Relaxed surfaces of Ba4Zr3TiO12 (P4/mmm)

Miller indices refer to the conventional cell with roughly a = 4.2 Å, c = 16.8 Å. A slab's termination, or an adsorbate's site, needn't be the most stable one. Unless it was free, the lattice is the bulk crystal's, which may come from another functional.

A (201) slab (32 Ba, 96 O, 8 Ti and 24 Zr atoms), relaxed in r2SCAN with the first 64 atoms held:
160
Lattice="8.3295 0 0 0 33.3937 0 0 0 24.0655" pbc="T T F"
O 2.082 9.872 10.448
O 6.247 9.872 10.448
Ba 0 26.577 10.449
Ba 4.165 26.577 10.449
O 0 11.995 10.715
Zr 2.082 11.992 10.715
O 4.165 11.995 10.715
Zr 6.247 11.992 10.715
O 2.082 28.692 10.715
O 6.247 28.692 10.715
O 2.082 14.08 10.977
O 6.247 14.08 10.977
Ba 0 30.774 10.977
Ba 4.165 30.774 10.977
O 0 16.177 11.241
Zr 2.082 16.177 11.241
O 4.165 16.177 11.241
Zr 6.247 16.177 11.241
O 2.082 32.874 11.241
O 6.247 32.874 11.241
Ba 0 1.581 11.505
Ba 4.165 1.581 11.505
O 2.082 18.275 11.504
O 6.247 18.275 11.504
O 2.082 3.663 11.766
O 6.247 3.663 11.766
O 0 20.359 11.766
Zr 2.082 20.363 11.767
O 4.165 20.359 11.766
Zr 6.247 20.363 11.767
Ba 0 5.777 12.032
Ba 4.165 5.777 12.032
O 2.082 22.483 12.033
O 6.247 22.483 12.033
O 2.082 7.699 12.274
O 6.247 7.699 12.274
O 0 24.396 12.274
Ti 2.082 24.396 12.274
O 4.165 24.396 12.274
Ti 6.247 24.396 12.274
Ba 0 9.621 12.515
Ba 4.165 9.621 12.515
O 2.082 26.309 12.514
O 6.247 26.309 12.514
O 2.082 11.736 12.781
O 6.247 11.736 12.781
O 0 28.433 12.781
Zr 2.082 28.429 12.781
O 4.165 28.433 12.781
Zr 6.247 28.429 12.781
Ba 0 13.818 13.043
Ba 4.165 13.818 13.043
O 2.082 30.517 13.043
O 6.247 30.517 13.043
O 2.082 15.918 13.307
O 6.247 15.918 13.307
O 0 32.615 13.307
Zr 2.082 32.615 13.307
O 4.165 32.615 13.307
Zr 6.247 32.615 13.307
O 2.082 1.319 13.571
O 6.247 1.319 13.571
Ba 0 18.018 13.571
Ba 4.165 18.018 13.571
O 1.436 23.766 7.681
O 6.902 23.779 7.665
Ba 0.051 6.373 8.143
O 6.415 8.305 8.249
O 1.953 8.284 8.281
O 4.164 24.715 8.28
Ti 2.327 25.028 8.375
Ti 6.004 25.03 8.368
O 1.945 26.877 8.392
O 6.382 26.88 8.39
Ba 4.231 10.161 8.523
Ba 0.051 10.225 8.588
O 2.093 12.293 8.694
O 6.22 12.276 8.691
O 4.164 28.877 8.688
O 0 29.019 8.728
Zr 2.073 28.969 8.751
Zr 6.256 28.971 8.751
Ba 4.162 14.309 9.041
Ba 0.002 14.354 9.045
O 2.118 31.027 9.011
O 6.212 31.028 9.009
O 2.063 16.408 9.216
O 6.267 16.415 9.212
O 0.001 33.103 9.187
O 4.164 33.157 9.191
Zr 2.083 33.103 9.278
Zr 6.247 33.109 9.278
O 0.008 4.036 9.408
O 2.054 1.811 9.54
O 6.278 1.811 9.533
Ba 4.175 18.519 9.556
Ba 8.318 18.515 9.569
Ba 8.325 22.621 9.593
O 4.162 3.92 9.678
O 6.204 20.496 9.746
Zr 2.112 3.832 9.833
Zr 6.219 3.844 9.828
O 2.126 20.508 9.765
O 1.995 5.998 9.936
O 6.318 5.976 9.899
Ti 2.279 7.925 10.012
Ti 6.323 7.936 10.002
Ba 4.153 22.519 9.995
O 8.221 7.94 10.239
O 4.129 8.009 10.188
O 2.064 24.673 10.19
O 6.271 24.67 10.177
O 4.18 3.483 13.72
O 0.025 3.262 13.83
O 6.24 19.97 13.877
Zr 2.077 3.444 14.021
Zr 6.303 3.449 14.011
O 2.089 20.123 13.979
O 0.096 7.445 14.139
Ti 1.897 7.512 14.069
Ti 6.179 7.539 14.072
Ba 8.229 22.297 14.084
O 6.244 24.271 14.105
O 6.282 5.539 14.222
O 2.22 5.583 14.237
Ba 4.284 22.304 14.156
O 2.085 24.206 14.15
O 4.363 7.39 14.337
Ba 4.165 26.14 14.406
Ba 8.328 26.124 14.398
O 2.134 9.336 14.537
O 6.325 9.369 14.511
Zr 2.093 11.438 14.738
Zr 6.26 11.509 14.749
O 4.178 11.444 14.832
O 0.027 11.459 14.838
O 2.103 28.187 14.799
O 6.226 28.192 14.8
O 2.101 13.526 14.997
O 6.26 13.552 14.997
Ba 4.166 30.271 14.974
Ba 8.328 30.308 14.987
Zr 2.086 15.533 15.25
O 0.02 15.623 15.338
O 4.156 15.624 15.337
Zr 6.25 15.69 15.279
O 2.021 32.301 15.33
O 6.304 32.3 15.331
Ba 0.011 1.01 15.499
Ba 4.185 1.057 15.517
O 2.091 17.662 15.544
O 6.252 17.708 15.558
O 2.395 2.99 15.894
O 5.965 2.989 15.891
Zr 2.086 19.55 15.86
Zr 6.255 19.918 15.884
O 6.257 21.817 15.87
Ba 4.223 5.126 15.951
O 0.101 19.927 16.125
O 4.07 19.944 16.129

A (201) slab (32 Ba, 96 O, 8 Ti and 24 Zr atoms), relaxed in r2SCAN with the first 92 atoms held:
160
Lattice="8.3295 0 0 0 33.3937 0 0 0 24.0655" pbc="T T F"
O 1.436 23.766 6.431
O 6.902 23.779 6.415
Ba 0.051 6.373 6.893
O 1.953 8.284 7.031
O 6.415 8.305 6.999
O 4.164 24.715 7.03
Ti 2.327 25.028 7.125
Ti 6.004 25.03 7.118
O 1.945 26.877 7.142
O 6.382 26.88 7.14
Ba 0.051 10.225 7.338
Ba 4.231 10.161 7.273
O 2.093 12.293 7.444
O 6.22 12.276 7.441
O 4.164 28.877 7.438
O 0 29.019 7.478
Zr 2.073 28.969 7.501
Zr 6.256 28.971 7.501
Ba 4.162 14.309 7.791
Ba 0.002 14.354 7.795
O 2.118 31.027 7.761
O 6.212 31.028 7.759
O 0.001 33.103 7.937
O 4.164 33.157 7.941
O 2.063 16.408 7.966
O 6.267 16.415 7.962
Zr 2.083 33.103 8.028
Zr 6.247 33.109 8.028
O 0.008 4.036 8.158
O 2.054 1.811 8.29
O 6.278 1.811 8.283
Ba 4.175 18.519 8.306
Ba 8.318 18.515 8.319
Ba 8.325 22.621 8.343
O 4.162 3.92 8.428
O 2.126 20.508 8.515
O 6.204 20.496 8.496
Zr 2.112 3.832 8.583
Zr 6.219 3.844 8.578
O 6.318 5.976 8.649
O 1.995 5.998 8.686
Ba 4.153 22.519 8.745
Ti 2.279 7.925 8.762
Ti 6.323 7.936 8.752
O 4.129 8.009 8.938
O 2.064 24.673 8.94
O 6.271 24.67 8.927
O 8.221 7.94 8.989
O 2.082 9.872 9.198
O 6.247 9.872 9.198
Ba 0 26.577 9.199
Ba 4.165 26.577 9.199
O 0 11.995 9.465
Zr 2.082 11.992 9.465
O 4.165 11.995 9.465
Zr 6.247 11.992 9.465
O 2.082 28.692 9.465
O 6.247 28.692 9.465
O 2.082 14.08 9.727
O 6.247 14.08 9.727
Ba 0 30.774 9.727
Ba 4.165 30.774 9.727
O 0 16.177 9.991
Zr 2.082 16.177 9.991
O 4.165 16.177 9.991
Zr 6.247 16.177 9.991
O 2.082 32.874 9.991
O 6.247 32.874 9.991
Ba 0 1.581 10.255
Ba 4.165 1.581 10.255
O 2.082 18.275 10.254
O 6.247 18.275 10.254
O 2.082 3.663 10.516
O 6.247 3.663 10.516
O 0 20.359 10.516
Zr 2.082 20.363 10.517
O 4.165 20.359 10.516
Zr 6.247 20.363 10.517
Ba 0 5.777 10.782
Ba 4.165 5.777 10.782
O 2.082 22.483 10.783
O 6.247 22.483 10.783
O 2.082 7.699 11.024
O 6.247 7.699 11.024
O 0 24.396 11.024
Ti 2.082 24.396 11.024
O 4.165 24.396 11.024
Ti 6.247 24.396 11.024
Ba 0 9.621 11.265
Ba 4.165 9.621 11.265
O 2.082 26.309 11.264
O 6.247 26.309 11.264
O 4.166 28.429 11.531
O 2.102 11.675 11.611
O 6.258 11.707 11.606
O 0.003 28.357 11.57
Zr 2.08 28.421 11.628
Zr 6.254 28.414 11.626
O 2.04 30.509 11.847
O 6.304 30.506 11.844
Ba 4.2 13.755 11.952
Ba 8.319 13.756 11.952
O 0.01 32.68 12.05
O 2.087 15.806 12.129
O 6.257 15.88 12.144
O 4.173 32.503 12.147
Zr 2.089 32.625 12.18
Zr 6.258 32.623 12.176
O 2.182 1.314 12.366
O 6.196 1.305 12.355
Ba 4.246 17.939 12.43
Ba 8.261 17.941 12.429
O 4.189 3.515 12.495
O 0.033 3.214 12.595
O 6.243 19.945 12.647
O 2.091 20.155 12.748
Zr 2.088 3.442 12.776
Zr 6.306 3.446 12.762
Ti 1.889 7.499 12.821
Ti 6.19 7.519 12.821
Ba 8.238 22.27 12.814
O 0.089 7.439 12.881
Ba 4.278 22.279 12.888
O 2.083 24.201 12.908
O 6.245 24.265 12.859
O 6.309 5.53 12.975
O 2.21 5.578 12.993
O 4.375 7.364 13.087
Ba 0.002 26.056 13.152
Ba 4.165 26.087 13.161
O 2.146 9.29 13.345
O 6.334 9.336 13.302
Zr 2.104 11.387 13.557
Zr 6.269 11.442 13.565
O 2.143 28.184 13.619
O 6.188 28.189 13.619
O 0.035 11.423 13.66
O 4.191 11.408 13.66
O 2.109 13.477 13.848
O 6.268 13.512 13.83
Ba 4.175 30.218 13.756
Ba 0.004 30.311 13.785
Zr 2.093 15.499 14.065
Zr 6.258 15.643 14.119
O 0.023 15.587 14.19
O 4.167 15.589 14.186
O 1.96 32.327 14.166
O 6.379 32.326 14.166
Ba 0.012 1.056 14.314
Ba 4.191 1.102 14.323
O 2.096 17.647 14.285
O 6.257 17.677 14.357
Zr 2.09 19.54 14.605
O 6.259 21.814 14.632
O 2.395 3.008 14.66
O 5.986 2.996 14.652
Ba 4.231 5.147 14.699
Zr 6.258 19.923 14.656
O 0.1 19.901 14.888
O 4.078 19.917 14.892

A (201) slab with H added as an adsorbate (32 Ba, 1 H, 96 O, 8 Ti and 24 Zr atoms), relaxed in r2SCAN with the first 92 atoms held:
161
Lattice="8.3295 0 0 0 33.3937 0 0 0 24.0655" pbc="T T F"
O 0.101 19.927 6.691
O 4.07 19.944 6.686
O 2.395 2.99 6.921
O 5.965 2.989 6.925
Ba 4.223 5.126 6.865
Zr 6.255 19.918 6.932
O 6.257 21.817 6.945
Zr 2.086 19.55 6.956
Ba 0.011 1.01 7.316
Ba 4.185 1.057 7.298
O 2.091 17.662 7.271
O 6.252 17.708 7.257
O 0.02 15.623 7.478
O 4.156 15.624 7.479
Zr 6.25 15.69 7.536
O 2.021 32.301 7.486
O 6.304 32.3 7.485
Zr 2.086 15.533 7.565
O 2.101 13.526 7.818
O 6.26 13.552 7.819
Ba 4.166 30.271 7.842
Ba 8.328 30.308 7.829
O 4.178 11.444 7.983
O 0.027 11.459 7.977
O 2.103 28.187 8.017
O 6.226 28.192 8.015
Zr 2.093 11.438 8.078
Zr 6.26 11.509 8.067
O 2.134 9.336 8.279
O 6.325 9.369 8.304
Ba 4.165 26.14 8.409
Ba 8.328 26.124 8.418
O 4.363 7.39 8.479
O 6.282 5.539 8.593
O 2.22 5.583 8.579
O 0.096 7.445 8.677
Ti 1.897 7.512 8.747
Ti 6.179 7.539 8.743
Ba 4.284 22.304 8.66
Ba 8.229 22.297 8.732
O 2.085 24.206 8.665
O 6.244 24.271 8.711
Zr 2.077 3.444 8.794
Zr 6.303 3.449 8.805
O 2.089 20.123 8.837
O 6.24 19.97 8.938
O 0.025 3.262 8.986
O 4.18 3.483 9.096
O 2.082 1.319 9.245
O 6.247 1.319 9.245
Ba 0 18.018 9.245
Ba 4.165 18.018 9.245
O 2.082 15.918 9.509
O 6.247 15.918 9.509
O 0 32.615 9.509
Zr 2.082 32.615 9.509
O 4.165 32.615 9.509
Zr 6.247 32.615 9.509
Ba 0 13.818 9.773
Ba 4.165 13.818 9.773
O 2.082 30.517 9.772
O 6.247 30.517 9.772
O 2.082 11.736 10.034
O 6.247 11.736 10.034
O 0 28.433 10.034
Zr 2.082 28.429 10.035
O 4.165 28.433 10.034
Zr 6.247 28.429 10.035
Ba 0 9.621 10.3
Ba 4.165 9.621 10.3
O 2.082 26.309 10.301
O 6.247 26.309 10.301
O 2.082 7.699 10.542
O 6.247 7.699 10.542
O 0 24.396 10.542
Ti 2.082 24.396 10.542
O 4.165 24.396 10.542
Ti 6.247 24.396 10.542
Ba 0 5.777 10.783
Ba 4.165 5.777 10.783
O 2.082 22.483 10.782
O 6.247 22.483 10.782
O 2.082 3.663 11.049
O 6.247 3.663 11.049
O 0 20.359 11.049
Zr 2.082 20.363 11.049
O 4.165 20.359 11.049
Zr 6.247 20.363 11.049
Ba 0 1.581 11.311
Ba 4.165 1.581 11.311
O 2.082 18.275 11.311
O 6.247 18.275 11.311
O 0.001 16.215 11.602
O 4.164 16.211 11.622
Zr 2.083 16.189 11.694
Zr 6.248 16.193 11.679
O 2.071 32.843 11.657
O 6.252 32.845 11.657
O 2.075 14.109 11.902
O 6.258 14.11 11.903
Ba 4.155 30.837 11.984
Ba 8.327 30.827 11.985
O 4.165 12.065 12.128
O 0.002 12.032 12.159
Zr 2.095 11.993 12.208
Zr 6.24 11.996 12.201
O 2.091 28.68 12.189
O 6.223 28.675 12.194
Ba 4.149 26.686 12.263
O 2.114 9.918 12.372
O 6.206 9.924 12.378
Ba 8.32 26.639 12.378
O 8.266 7.95 12.582
O 4.138 7.985 12.616
Ba 4.164 22.536 12.74
O 2.087 24.657 12.658
Ti 2.207 7.939 12.782
Ti 6.231 7.949 12.792
O 6.289 24.624 12.758
O 6.316 5.949 12.91
O 2.01 5.959 12.89
Ba 0.047 22.597 12.949
Zr 2.11 3.864 12.982
Zr 6.219 3.872 12.984
O 4.163 3.878 13.139
O 2.098 20.582 13.05
O 6.228 20.564 13.068
O 2.054 1.796 13.294
O 6.272 1.798 13.299
Ba 4.179 18.535 13.269
Ba 8.316 18.528 13.265
O 0.004 4 13.406
Zr 2.075 33.159 13.601
Zr 6.246 33.168 13.599
O 2.061 16.491 13.678
O 6.267 16.496 13.673
O 4.16 33.12 13.709
O 8.324 33.086 13.725
Ba 4.172 14.287 13.825
Ba 8.326 14.32 13.811
O 2.09 31.014 13.882
O 6.218 31.016 13.884
Zr 2.072 28.994 14.137
Zr 6.235 29.016 14.135
Ba 0.014 10.177 14.232
O 2.106 12.303 14.201
O 6.221 12.306 14.199
O 4.154 28.886 14.239
O 8.312 28.948 14.2
Ba 4.188 10.083 14.323
Ti 2.308 25.051 14.446
O 1.983 26.85 14.438
O 1.951 8.292 14.53
Ti 5.954 25.067 14.498
O 6.28 26.83 14.463
Ba 0.015 6.385 14.639
O 6.369 8.306 14.551
O 4.156 24.662 14.635
O 1.181 23.962 15.177
O 7 23.944 15.459
H 8.007 23.994 15.549

A (201) slab with H added as an adsorbate (32 Ba, 1 H, 96 O, 8 Ti and 24 Zr atoms, net moment 1 μB), relaxed in r2SCAN with the first 92 atoms held:
161
Lattice="8.3295 0 0 0 33.3937 0 0 0 24.0655" pbc="T T F"
O 1.436 23.766 6.431
O 6.902 23.779 6.415
Ba 0.051 6.373 6.893
O 1.953 8.284 7.031
O 6.415 8.305 6.999
O 4.164 24.715 7.03
Ti 2.327 25.028 7.125
Ti 6.004 25.03 7.118
O 1.945 26.877 7.142
O 6.382 26.88 7.14
Ba 0.051 10.225 7.338
Ba 4.231 10.161 7.273
O 2.093 12.293 7.444
O 6.22 12.276 7.441
O 4.164 28.877 7.438
O 0 29.019 7.478
Zr 2.073 28.969 7.501
Zr 6.256 28.971 7.501
Ba 4.162 14.309 7.791
Ba 0.002 14.354 7.795
O 2.118 31.027 7.761
O 6.212 31.028 7.759
O 0.001 33.103 7.937
O 4.164 33.157 7.941
O 2.063 16.408 7.966
O 6.267 16.415 7.962
Zr 2.083 33.103 8.028
Zr 6.247 33.109 8.028
O 0.008 4.036 8.158
O 2.054 1.811 8.29
O 6.278 1.811 8.283
Ba 4.175 18.519 8.306
Ba 8.318 18.515 8.319
Ba 8.325 22.621 8.343
O 4.162 3.92 8.428
O 2.126 20.508 8.515
O 6.204 20.496 8.496
Zr 2.112 3.832 8.583
Zr 6.219 3.844 8.578
O 6.318 5.976 8.649
O 1.995 5.998 8.686
Ba 4.153 22.519 8.745
Ti 2.279 7.925 8.762
Ti 6.323 7.936 8.752
O 4.129 8.009 8.938
O 2.064 24.673 8.94
O 6.271 24.67 8.927
O 8.221 7.94 8.989
O 2.082 9.872 9.198
O 6.247 9.872 9.198
Ba 0 26.577 9.199
Ba 4.165 26.577 9.199
O 0 11.995 9.465
Zr 2.082 11.992 9.465
O 4.165 11.995 9.465
Zr 6.247 11.992 9.465
O 2.082 28.692 9.465
O 6.247 28.692 9.465
O 2.082 14.08 9.727
O 6.247 14.08 9.727
Ba 0 30.774 9.727
Ba 4.165 30.774 9.727
O 0 16.177 9.991
Zr 2.082 16.177 9.991
O 4.165 16.177 9.991
Zr 6.247 16.177 9.991
O 2.082 32.874 9.991
O 6.247 32.874 9.991
Ba 0 1.581 10.255
Ba 4.165 1.581 10.255
O 2.082 18.275 10.254
O 6.247 18.275 10.254
O 2.082 3.663 10.516
O 6.247 3.663 10.516
O 0 20.359 10.516
Zr 2.082 20.363 10.517
O 4.165 20.359 10.516
Zr 6.247 20.363 10.517
Ba 0 5.777 10.782
Ba 4.165 5.777 10.782
O 2.082 22.483 10.783
O 6.247 22.483 10.783
O 2.082 7.699 11.024
O 6.247 7.699 11.024
O 0 24.396 11.024
Ti 2.082 24.396 11.024
O 4.165 24.396 11.024
Ti 6.247 24.396 11.024
Ba 0 9.621 11.265
Ba 4.165 9.621 11.265
O 2.082 26.309 11.264
O 6.247 26.309 11.264
O 4.167 28.432 11.531
O 2.102 11.688 11.613
O 6.258 11.708 11.608
O 0.002 28.358 11.574
Zr 2.08 28.417 11.627
Zr 6.254 28.413 11.628
O 2.039 30.511 11.846
O 6.305 30.507 11.847
Ba 0.008 13.754 11.953
Ba 4.182 13.753 11.952
O 0.01 32.687 12.047
O 2.087 15.871 12.15
O 6.257 15.875 12.143
O 4.173 32.505 12.152
Zr 2.089 32.624 12.18
Zr 6.258 32.621 12.177
O 2.184 1.316 12.368
O 6.194 1.307 12.355
Ba 4.181 17.934 12.432
Ba 8.324 17.932 12.43
O 4.189 3.523 12.489
O 0.033 3.218 12.595
O 6.245 20.036 12.655
O 2.092 20.18 12.734
Zr 2.088 3.443 12.775
Zr 6.305 3.443 12.76
Ti 1.89 7.503 12.823
Ti 6.188 7.509 12.82
Ba 8.296 22.243 12.8
O 0.09 7.445 12.881
Ba 4.211 22.257 12.888
O 2.085 24.21 12.889
O 6.247 24.237 12.873
O 6.312 5.535 12.971
O 2.209 5.582 12.994
O 4.377 7.37 13.085
Ba 0.007 26.044 13.158
Ba 4.161 26.077 13.167
O 2.146 9.299 13.341
O 6.334 9.339 13.305
Zr 2.103 11.402 13.563
Zr 6.269 11.417 13.56
O 2.146 28.194 13.619
O 6.185 28.192 13.621
O 0.032 11.432 13.658
O 4.193 11.417 13.659
O 6.269 13.513 13.839
Ba 4.171 30.205 13.758
Ba 0.006 30.303 13.786
O 2.106 13.492 13.852
Zr 2.093 15.539 14.096
Zr 6.258 15.576 14.096
O 0.012 15.587 14.159
O 4.178 15.585 14.154
O 1.954 32.334 14.166
O 6.388 32.338 14.167
Ba 0.011 1.045 14.314
Ba 4.189 1.096 14.324
O 6.255 17.678 14.381
O 2.099 17.628 14.459
Zr 2.089 19.589 14.631
Zr 6.256 19.704 14.583
O 0.018 19.788 14.637
O 4.163 19.803 14.635
O 2.406 3.016 14.661
O 5.977 3.001 14.651
Ba 4.227 5.135 14.707
O 6.255 21.817 14.884
H 6.375 22.378 15.65

A (201) slab with H added as an adsorbate (32 Ba, 1 H, 96 O, 8 Ti and 24 Zr atoms, net moment 0.7 μB), relaxed in r2SCAN with the first 92 atoms held:
161
Lattice="8.3295 0 0 0 33.3937 0 0 0 24.0655" pbc="T T F"
O 1.436 23.766 6.431
O 6.902 23.779 6.415
Ba 0.051 6.373 6.893
O 1.953 8.284 7.031
O 6.415 8.305 6.999
O 4.164 24.715 7.03
Ti 2.327 25.028 7.125
Ti 6.004 25.03 7.118
O 1.945 26.877 7.142
O 6.382 26.88 7.14
Ba 0.051 10.225 7.338
Ba 4.231 10.161 7.273
O 2.093 12.293 7.444
O 6.22 12.276 7.441
O 4.164 28.877 7.438
O 0 29.019 7.478
Zr 2.073 28.969 7.501
Zr 6.256 28.971 7.501
Ba 4.162 14.309 7.791
Ba 0.002 14.354 7.795
O 2.118 31.027 7.761
O 6.212 31.028 7.759
O 0.001 33.103 7.937
O 4.164 33.157 7.941
O 2.063 16.408 7.966
O 6.267 16.415 7.962
Zr 2.083 33.103 8.028
Zr 6.247 33.109 8.028
O 0.008 4.036 8.158
O 2.054 1.811 8.29
O 6.278 1.811 8.283
Ba 4.175 18.519 8.306
Ba 8.318 18.515 8.319
Ba 8.325 22.621 8.343
O 4.162 3.92 8.428
O 2.126 20.508 8.515
O 6.204 20.496 8.496
Zr 2.112 3.832 8.583
Zr 6.219 3.844 8.578
O 6.318 5.976 8.649
O 1.995 5.998 8.686
Ba 4.153 22.519 8.745
Ti 2.279 7.925 8.762
Ti 6.323 7.936 8.752
O 4.129 8.009 8.938
O 2.064 24.673 8.94
O 6.271 24.67 8.927
O 8.221 7.94 8.989
O 2.082 9.872 9.198
O 6.247 9.872 9.198
Ba 0 26.577 9.199
Ba 4.165 26.577 9.199
O 0 11.995 9.465
Zr 2.082 11.992 9.465
O 4.165 11.995 9.465
Zr 6.247 11.992 9.465
O 2.082 28.692 9.465
O 6.247 28.692 9.465
O 2.082 14.08 9.727
O 6.247 14.08 9.727
Ba 0 30.774 9.727
Ba 4.165 30.774 9.727
O 0 16.177 9.991
Zr 2.082 16.177 9.991
O 4.165 16.177 9.991
Zr 6.247 16.177 9.991
O 2.082 32.874 9.991
O 6.247 32.874 9.991
Ba 0 1.581 10.255
Ba 4.165 1.581 10.255
O 2.082 18.275 10.254
O 6.247 18.275 10.254
O 2.082 3.663 10.516
O 6.247 3.663 10.516
O 0 20.359 10.516
Zr 2.082 20.363 10.517
O 4.165 20.359 10.516
Zr 6.247 20.363 10.517
Ba 0 5.777 10.782
Ba 4.165 5.777 10.782
O 2.082 22.483 10.783
O 6.247 22.483 10.783
O 2.082 7.699 11.024
O 6.247 7.699 11.024
O 0 24.396 11.024
Ti 2.082 24.396 11.024
O 4.165 24.396 11.024
Ti 6.247 24.396 11.024
Ba 0 9.621 11.265
Ba 4.165 9.621 11.265
O 2.082 26.309 11.264
O 6.247 26.309 11.264
O 4.164 28.428 11.534
O 2.093 11.675 11.617
O 6.237 11.694 11.613
O 0 28.376 11.573
Zr 2.079 28.41 11.626
Zr 6.251 28.404 11.623
O 2.052 30.51 11.846
O 6.278 30.51 11.844
Ba 4.187 13.758 11.947
Ba 8.308 13.759 11.95
O 0 32.658 12.045
O 2.08 15.802 12.13
O 6.251 15.876 12.144
O 4.165 32.543 12.15
Zr 2.078 32.613 12.175
Zr 6.252 32.613 12.173
O 2.116 1.311 12.362
O 6.213 1.312 12.364
Ba 4.241 17.944 12.426
Ba 8.257 17.945 12.425
O 4.164 3.457 12.481
O 0 3.278 12.605
O 6.241 19.941 12.649
O 2.089 20.15 12.749
Zr 2.065 3.43 12.765
Zr 6.266 3.436 12.76
Ba 8.238 22.274 12.805
O 8.31 7.415 12.907
Ti 1.897 7.479 12.881
Ti 6.422 7.5 12.858
Ba 4.275 22.283 12.88
O 2.083 24.205 12.914
O 6.245 24.269 12.864
O 2.212 5.553 12.99
O 6.112 5.56 12.974
Ba 0 26.047 13.15
Ba 4.163 26.074 13.159
O 4.194 7.485 13.396
O 2.103 9.3 13.394
O 6.234 9.312 13.36
Zr 2.082 11.393 13.564
Zr 6.249 11.447 13.572
O 2.138 28.195 13.621
O 6.191 28.201 13.621
O 0.003 11.406 13.658
O 4.165 11.385 13.681
H 4.169 8.349 13.831
O 6.245 13.504 13.834
Ba 4.169 30.2 13.751
Ba 8.327 30.292 13.778
O 2.088 13.478 13.857
Zr 2.084 15.502 14.067
Zr 6.248 15.648 14.12
O 0.011 15.582 14.189
O 4.156 15.584 14.184
O 1.956 32.34 14.166
O 6.372 32.336 14.166
Ba 0 1.041 14.304
Ba 4.167 1.068 14.309
O 2.088 17.645 14.288
O 6.247 17.673 14.358
Zr 2.086 19.539 14.607
O 6.254 21.815 14.634
O 2.384 2.999 14.661
O 5.945 3.009 14.659
Zr 6.254 19.927 14.657
Ba 4.169 5.046 14.785
O 0.095 19.897 14.891
O 4.074 19.912 14.894

A (201) slab (32 Ba, 96 O, 8 Ti and 24 Zr atoms), relaxed in r2SCAN with the first 92 atoms held:
160
Lattice="8.3295 0 0 0 33.3937 0 0 0 24.0655" pbc="T T F"
O 0.101 19.927 6.691
O 4.07 19.944 6.686
O 2.395 2.99 6.921
O 5.965 2.989 6.925
Ba 4.223 5.126 6.865
Zr 6.255 19.918 6.932
O 6.257 21.817 6.945
Zr 2.086 19.55 6.956
Ba 0.011 1.01 7.316
Ba 4.185 1.057 7.298
O 2.091 17.662 7.271
O 6.252 17.708 7.257
O 0.02 15.623 7.478
O 4.156 15.624 7.479
Zr 6.25 15.69 7.536
O 2.021 32.301 7.486
O 6.304 32.3 7.485
Zr 2.086 15.533 7.565
O 2.101 13.526 7.818
O 6.26 13.552 7.819
Ba 4.166 30.271 7.842
Ba 8.328 30.308 7.829
O 4.178 11.444 7.983
O 0.027 11.459 7.977
O 2.103 28.187 8.017
O 6.226 28.192 8.015
Zr 2.093 11.438 8.078
Zr 6.26 11.509 8.067
O 2.134 9.336 8.279
O 6.325 9.369 8.304
Ba 4.165 26.14 8.409
Ba 8.328 26.124 8.418
O 4.363 7.39 8.479
O 6.282 5.539 8.593
O 2.22 5.583 8.579
O 0.096 7.445 8.677
Ti 1.897 7.512 8.747
Ti 6.179 7.539 8.743
Ba 4.284 22.304 8.66
Ba 8.229 22.297 8.732
O 2.085 24.206 8.665
O 6.244 24.271 8.711
Zr 2.077 3.444 8.794
Zr 6.303 3.449 8.805
O 2.089 20.123 8.837
O 6.24 19.97 8.938
O 0.025 3.262 8.986
O 4.18 3.483 9.096
O 2.082 1.319 9.245
O 6.247 1.319 9.245
Ba 0 18.018 9.245
Ba 4.165 18.018 9.245
O 2.082 15.918 9.509
O 6.247 15.918 9.509
O 0 32.615 9.509
Zr 2.082 32.615 9.509
O 4.165 32.615 9.509
Zr 6.247 32.615 9.509
Ba 0 13.818 9.773
Ba 4.165 13.818 9.773
O 2.082 30.517 9.772
O 6.247 30.517 9.772
O 2.082 11.736 10.034
O 6.247 11.736 10.034
O 0 28.433 10.034
Zr 2.082 28.429 10.035
O 4.165 28.433 10.034
Zr 6.247 28.429 10.035
Ba 0 9.621 10.3
Ba 4.165 9.621 10.3
O 2.082 26.309 10.301
O 6.247 26.309 10.301
O 2.082 7.699 10.542
O 6.247 7.699 10.542
O 0 24.396 10.542
Ti 2.082 24.396 10.542
O 4.165 24.396 10.542
Ti 6.247 24.396 10.542
Ba 0 5.777 10.783
Ba 4.165 5.777 10.783
O 2.082 22.483 10.782
O 6.247 22.483 10.782
O 2.082 3.663 11.049
O 6.247 3.663 11.049
O 0 20.359 11.049
Zr 2.082 20.363 11.049
O 4.165 20.359 11.049
Zr 6.247 20.363 11.049
Ba 0 1.581 11.311
Ba 4.165 1.581 11.311
O 2.082 18.275 11.311
O 6.247 18.275 11.311
O 0.001 16.202 11.597
O 4.163 16.196 11.625
Zr 2.082 16.197 11.692
Zr 6.247 16.203 11.678
O 2.074 32.869 11.652
O 6.254 32.871 11.653
O 2.071 14.096 11.902
O 6.255 14.099 11.899
Ba 4.166 30.816 12.007
Ba 8.328 30.816 12.006
O 4.163 12.049 12.123
Zr 2.095 11.995 12.207
Zr 6.24 12.002 12.2
O 8.328 12.018 12.168
O 2.102 28.691 12.182
O 6.226 28.697 12.183
Ba 4.169 26.683 12.289
O 2.083 9.897 12.36
O 6.178 9.911 12.378
Ba 8.326 26.644 12.395
O 4.117 8.005 12.632
O 8.2 7.975 12.579
O 2.059 24.714 12.611
O 6.277 24.712 12.624
Ti 2.276 7.937 12.791
Ti 6.31 7.952 12.806
Ba 4.153 22.552 12.808
O 1.978 6.012 12.875
O 6.315 5.993 12.918
Zr 2.11 3.847 12.982
Zr 6.216 3.859 12.987
O 4.159 3.94 13.132
O 2.125 20.508 13.056
O 6.205 20.495 13.074
Ba 8.328 22.659 13.201
O 2.052 1.834 13.299
O 6.273 1.836 13.308
Ba 4.174 18.587 13.277
Ba 8.319 18.583 13.264
O 0.003 4.051 13.403
Zr 2.081 33.137 13.602
Zr 6.248 33.144 13.603
O 2.051 16.437 13.682
O 6.277 16.435 13.678
O 0 33.13 13.718
O 4.163 33.177 13.699
Ba 4.17 14.323 13.818
Ba 8.322 14.373 13.806
O 2.114 31.048 13.877
O 6.213 31.051 13.881
Zr 2.076 28.97 14.141
Zr 6.253 28.973 14.142
O 2.118 12.252 14.204
O 6.202 12.266 14.202
O 4.163 28.908 14.219
O -0.001 29.048 14.155
Ba 4.223 10.131 14.341
Ba 0.046 10.212 14.258
Ti 2.332 25.053 14.423
Ti 5.999 25.054 14.431
O 1.948 8.295 14.526
O 4.164 24.747 14.509
O 1.925 26.893 14.47
O 6.4 26.897 14.47
O 6.398 8.317 14.564
Ba 0.043 6.385 14.665
O 1.455 23.772 15.106
O 6.884 23.783 15.121
